Relaxed structures from a DFT study of these cases:
- Si vacancy in LuSi (Cmcm)
- interstitial Lu in LuSi (Cmcm)
- interstitial Si in LuSi (Cmcm)
- Lu vacancy in LuSi (Cmcm)
- Lu on Si's site in LuSi (Cmcm)
- off-center Si on Lu's site in LuSi (Cmcm)

They can include metastable forms and reference structures, such as a clean host or a free molecule. Learned potentials proposed many of the starting structures, and made any amorphous part.

A periodic cell (Lu97Si95), relaxed in r2SCAN:
192
Lattice="16.5366 0 0 -8.2683 10.233 -11.2489 -8.2683 10.233 11.2489" pbc="T T T"
Si -6.202 9.436 -10.316
Si -2.066 9.436 -10.316
Si 2.058 9.417 -10.309
Si 6.211 9.417 -10.309
Lu -4.134 8.809 -8.464
Lu 4.134 8.806 -8.45
Lu 0.002 8.802 -8.438
Lu 8.267 8.802 -8.438
Si -6.2 11.043 -8.44
Si -2.068 11.043 -8.44
Si 2.073 11.043 -8.447
Si 6.196 11.043 -8.447
Lu -2.063 6.572 -6.606
Lu 2.078 6.561 -6.571
Lu 6.191 6.561 -6.571
Lu 10.332 6.572 -6.606
Si -6.201 9.439 -6.574
Si -2.067 9.439 -6.574
Si 2.071 9.436 -6.566
Si 6.198 9.436 -6.566
Lu -8.271 11.671 -6.564
Lu -4.134 11.674 -6.566
Lu 0.003 11.671 -6.564
Lu 4.134 11.673 -6.558
Si -4.134 5.979 -4.754
Si 0.013 5.925 -4.706
Si 4.134 5.924 -4.689
Si 8.255 5.925 -4.706
Lu -4.134 8.818 -4.705
Lu -0.002 8.795 -4.692
Lu 4.134 8.797 -4.686
Lu 8.271 8.795 -4.692
Si -6.202 11.036 -4.69
Si -2.067 11.036 -4.69
Si 2.068 11.036 -4.687
Si 6.201 11.036 -4.687
Lu -10.336 13.909 -4.688
Lu -6.203 13.906 -4.684
Lu -2.066 13.906 -4.684
Lu 2.067 13.909 -4.688
Si -12.402 16.146 -4.674
Si -8.268 16.142 -4.682
Si -4.134 16.143 -4.68
Si 0 16.142 -4.682
Lu 12.402 4.115 -2.812
Si -0.016 4.322 -2.812
Si 4.134 4.314 -2.812
Si 8.285 4.322 -2.812
Lu -2.045 6.553 -2.812
Lu 2.068 6.56 -2.812
Lu 6.2 6.56 -2.812
Lu 10.313 6.553 -2.812
Si -6.196 9.426 -2.812
Si -2.072 9.426 -2.812
Si 2.065 9.428 -2.812
Si 6.203 9.428 -2.812
Lu -8.269 11.664 -2.812
Lu -4.134 11.671 -2.812
Lu 0 11.664 -2.812
Lu 4.134 11.669 -2.812
Si -8.27 14.537 -2.812
Si -4.134 14.535 -2.812
Si 0.002 14.537 -2.812
Si 4.134 14.552 -2.812
Lu -10.335 16.783 -2.812
Lu -6.206 16.768 -2.812
Lu -2.062 16.768 -2.812
Lu 2.067 16.783 -2.812
Si -12.402 16.146 -0.951
Lu 2.065 3.685 -0.939
Lu 6.204 3.685 -0.939
Si 0.013 5.925 -0.918
Si 4.134 5.924 -0.936
Si 8.255 5.925 -0.918
Si -4.134 5.979 -0.871
Lu -4.134 8.818 -0.92
Lu -0.002 8.795 -0.933
Lu 4.134 8.797 -0.938
Lu 8.271 8.795 -0.933
Si -6.202 11.036 -0.935
Si -2.067 11.036 -0.935
Si 2.068 11.036 -0.937
Si 6.201 11.036 -0.937
Lu -10.336 13.909 -0.937
Lu -6.203 13.906 -0.94
Lu -2.066 13.906 -0.94
Lu 2.067 13.909 -0.937
Si -8.268 16.142 -0.943
Si -4.134 16.143 -0.945
Si 0 16.142 -0.943
Lu -12.402 19.032 -0.939
Lu -8.282 19.013 -0.935
Lu -4.134 19 -0.925
Lu 0.013 19.013 -0.935
Lu -1.958 3.653 -0.809
Lu 10.226 3.653 -0.809
Lu 0.004 1.438 0.933
Lu 4.134 1.442 0.931
Lu 8.264 1.438 0.933
Lu 12.402 1.46 0.874
Si 4.134 4.318 0.939
Si 12.402 4.341 0.93
Lu 2.078 6.561 0.947
Lu 6.191 6.561 0.947
Si -6.201 9.439 0.95
Si -2.067 9.439 0.95
Si 2.071 9.436 0.942
Si 6.198 9.436 0.942
Lu -8.271 11.671 0.94
Lu -4.134 11.674 0.941
Lu 0.003 11.671 0.94
Lu 4.134 11.673 0.934
Si -8.267 14.545 0.932
Si -4.134 14.545 0.928
Si -0.002 14.545 0.932
Si 4.134 14.547 0.927
Lu -10.333 16.787 0.925
Lu -6.199 16.781 0.929
Lu -2.069 16.781 0.929
Lu 2.065 16.787 0.925
Si 0.038 4.322 0.976
Si 8.23 4.322 0.976
Lu -2.063 6.572 0.982
Lu 10.332 6.572 0.982
Lu -2.07 3.688 2.811
Lu 2.08 3.682 2.826
Lu 6.188 3.682 2.826
Lu 10.339 3.688 2.811
Si 0.01 5.935 2.834
Si 4.134 5.923 2.822
Si 8.259 5.935 2.834
Lu -4.134 8.809 2.839
Lu 0.002 8.802 2.813
Lu 4.134 8.806 2.826
Lu 8.267 8.802 2.813
Si -6.2 11.043 2.816
Si -2.068 11.043 2.816
Si 2.073 11.043 2.823
Si 6.196 11.043 2.823
Lu -10.339 13.921 2.814
Lu -6.188 13.915 2.798
Lu -2.08 13.915 2.798
Lu 2.07 13.921 2.814
Si -12.402 16.171 2.763
Si -8.259 16.168 2.791
Si -4.134 16.156 2.803
Si -0.01 16.168 2.791
Si -4.134 5.938 2.862
Si -8.23 14.555 4.648
Si -0.038 14.555 4.648
Si 0.002 4.312 4.692
Si 4.134 4.312 4.696
Si 8.267 4.312 4.692
Si 12.402 4.314 4.698
Lu 2.069 6.548 4.695
Lu 6.199 6.548 4.695
Lu -2.065 6.554 4.7
Lu 10.333 6.554 4.7
Si -6.202 9.436 4.691
Si -2.066 9.436 4.691
Si 2.058 9.417 4.685
Si 6.211 9.417 4.685
Lu -8.264 11.671 4.691
Lu -4.134 11.675 4.694
Lu -0.004 11.671 4.691
Si -4.134 14.551 4.685
Si 4.134 14.574 4.695
Lu 4.134 11.693 4.751
Lu -10.226 13.886 6.433
Lu 1.958 13.886 6.433
Lu 4.134 8.767 6.55
Lu -4.134 8.799 6.564
Lu -0.013 8.78 6.559
Lu 8.282 8.78 6.559
Si -6.203 11.038 6.567
Si -2.066 11.038 6.567
Si 2.05 10.994 6.551
Si 6.219 10.994 6.551
Lu -6.204 13.918 6.564
Lu -2.065 13.918 6.564
Si -6.2 9.427 8.437
Si -2.069 9.427 8.437
Si 2.041 9.391 8.437
Si 6.227 9.391 8.437
Lu 4.134 11.416 8.437
Lu -8.276 11.671 8.437
Lu -4.134 11.669 8.437
Lu 0.008 11.671 8.437
Si -6.203 11.038 10.306
Si -2.066 11.038 10.306
Si 2.05 10.994 10.323
Si 6.219 10.994 10.323

A periodic cell (Lu95Si97), relaxed in r2SCAN:
192
Lattice="16.5366 0 0 -8.2683 10.233 -11.2489 -8.2683 10.233 11.2489" pbc="T T T"
Si -6.202 9.429 -10.307
Si -2.066 9.429 -10.307
Si 2.053 9.422 -10.319
Si 6.215 9.422 -10.319
Si 2.074 11.031 -8.452
Si 6.195 11.031 -8.452
Lu -4.134 8.802 -8.437
Lu -0.003 8.791 -8.431
Lu 4.134 8.788 -8.444
Lu 8.271 8.791 -8.431
Si -6.211 11.041 -8.446
Si -2.057 11.041 -8.446
Lu 2.062 6.547 -6.557
Lu 6.206 6.547 -6.557
Lu -2.059 6.562 -6.57
Lu 10.327 6.562 -6.57
Si -6.204 9.438 -6.566
Si -2.064 9.438 -6.566
Si 2.07 9.417 -6.563
Si 6.198 9.417 -6.563
Lu -8.275 11.668 -6.568
Lu -4.134 11.676 -6.571
Lu 0.007 11.668 -6.568
Lu 4.134 11.664 -6.565
Si -0.008 5.917 -4.684
Si 4.134 5.918 -4.684
Si 8.277 5.917 -4.684
Si -4.134 6.002 -4.728
Lu -4.134 8.834 -4.694
Lu 0 8.8 -4.685
Lu 4.134 8.792 -4.686
Lu 8.269 8.8 -4.685
Si -6.206 11.05 -4.691
Si -2.062 11.05 -4.691
Si 2.07 11.032 -4.69
Si 6.199 11.032 -4.69
Lu -10.337 13.908 -4.687
Lu -6.202 13.917 -4.69
Lu -2.067 13.917 -4.69
Lu 2.069 13.908 -4.687
Si -12.402 16.148 -4.689
Si -8.272 16.147 -4.687
Si 0.003 16.147 -4.687
Si -4.134 16.159 -4.692
Si -0.018 4.308 -2.812
Si 4.134 4.309 -2.812
Si 8.286 4.308 -2.812
Si 12.402 4.575 -2.812
Lu -2.054 6.596 -2.812
Lu 2.062 6.55 -2.812
Lu 6.207 6.55 -2.812
Lu 10.322 6.596 -2.812
Si 2.068 9.431 -2.812
Si 6.201 9.431 -2.812
Si -6.202 9.451 -2.812
Si -2.066 9.451 -2.812
Lu -8.273 11.672 -2.812
Lu -4.134 11.683 -2.812
Lu 0.005 11.672 -2.812
Lu 4.134 11.667 -2.812
Si -8.271 14.541 -2.812
Si 0.003 14.541 -2.812
Si 4.134 14.541 -2.812
Si -4.134 14.554 -2.812
Lu -10.342 16.779 -2.812
Lu -6.205 16.788 -2.812
Lu -2.063 16.788 -2.812
Lu 2.074 16.779 -2.812
Lu -2.127 3.657 -0.989
Lu 10.395 3.657 -0.989
Lu -4.134 19.05 -0.958
Lu 2.065 3.676 -0.941
Lu 6.203 3.676 -0.941
Si -0.008 5.917 -0.94
Si 4.134 5.918 -0.94
Si 8.277 5.917 -0.94
Si -4.134 6.002 -0.897
Lu -4.134 8.834 -0.931
Lu 0 8.8 -0.939
Lu 4.134 8.792 -0.939
Lu 8.269 8.8 -0.939
Si -6.206 11.05 -0.933
Si -2.062 11.05 -0.933
Si 2.07 11.032 -0.934
Si 6.199 11.032 -0.934
Lu -10.337 13.908 -0.937
Lu -6.202 13.917 -0.935
Lu -2.067 13.917 -0.935
Lu 2.069 13.908 -0.937
Si -12.402 16.148 -0.935
Si -8.272 16.147 -0.938
Si 0.003 16.147 -0.938
Si -4.134 16.159 -0.933
Lu -12.402 19.025 -0.93
Lu -8.286 19.013 -0.939
Lu 0.018 19.013 -0.939
Lu -0.027 1.431 0.901
Lu 4.134 1.435 0.936
Lu 8.295 1.431 0.901
Lu 12.402 1.438 0.902
Si -0.021 4.304 0.921
Si 4.134 4.311 0.935
Si 8.289 4.304 0.921
Si 12.402 4.337 0.931
Lu 2.062 6.547 0.933
Lu 6.206 6.547 0.933
Lu -2.059 6.562 0.945
Lu 10.327 6.562 0.945
Si -6.204 9.438 0.941
Si -2.064 9.438 0.941
Si 2.07 9.417 0.939
Si 6.198 9.417 0.939
Lu -8.275 11.668 0.943
Lu -4.134 11.676 0.946
Lu 0.007 11.668 0.943
Lu 4.134 11.664 0.941
Si -8.273 14.54 0.94
Si -4.134 14.546 0.945
Si 0.004 14.54 0.94
Si 4.134 14.541 0.939
Lu -10.336 16.782 0.94
Lu -6.205 16.785 0.941
Lu -2.063 16.785 0.941
Lu 2.068 16.782 0.94
Lu -2.074 3.674 2.811
Lu 2.058 3.678 2.803
Lu 6.21 3.678 2.803
Lu 10.342 3.674 2.811
Si -4.134 5.928 2.814
Si -0.003 5.91 2.806
Si 4.134 5.919 2.808
Si 8.272 5.91 2.806
Lu -4.134 8.802 2.812
Lu -0.003 8.791 2.807
Lu 4.134 8.788 2.819
Lu 8.271 8.791 2.807
Si -6.211 11.041 2.821
Si -2.057 11.041 2.821
Si 2.074 11.031 2.827
Si 6.195 11.031 2.827
Lu -10.342 13.907 2.814
Lu -6.21 13.911 2.822
Lu -2.058 13.911 2.822
Lu 2.074 13.907 2.814
Si -8.272 16.142 2.819
Si 0.003 16.142 2.819
Si -12.402 16.161 2.811
Si -4.134 16.152 2.816
Si -0.004 4.307 4.684
Si 4.134 4.313 4.679
Si 8.273 4.307 4.684
Si 12.402 4.308 4.685
Lu -2.068 6.549 4.684
Lu 10.336 6.549 4.684
Lu 2.063 6.552 4.684
Lu 6.205 6.552 4.684
Si -6.202 9.429 4.683
Si -2.066 9.429 4.683
Si 2.053 9.422 4.694
Si 6.215 9.422 4.694
Lu -8.295 11.664 4.723
Lu -4.134 11.668 4.688
Lu 0.027 11.664 4.723
Lu 4.134 11.671 4.723
Si -8.289 14.537 4.704
Si -4.134 14.544 4.69
Si 0.021 14.537 4.704
Si 4.134 14.569 4.694
Lu -4.134 8.792 6.555
Lu -0.018 8.78 6.563
Lu 4.134 8.817 6.582
Lu 8.286 8.78 6.563
Si -6.203 11.033 6.562
Si -2.066 11.033 6.562
Si 2.11 10.98 6.59
Si 6.158 10.98 6.59
Lu -10.395 13.89 6.613
Lu -6.203 13.909 6.565
Lu -2.065 13.909 6.565
Lu 2.127 13.89 6.613
Si -6.19 9.423 8.437
Si -2.078 9.423 8.437
Si 2.056 9.411 8.437
Si 6.213 9.411 8.437
Lu -8.254 11.663 8.437
Lu -4.134 11.665 8.437
Lu -0.014 11.663 8.437
Si 4.134 12.487 8.437
Si -6.203 11.033 10.311
Si -2.066 11.033 10.311
Si 2.11 10.98 10.284
Si 6.158 10.98 10.284
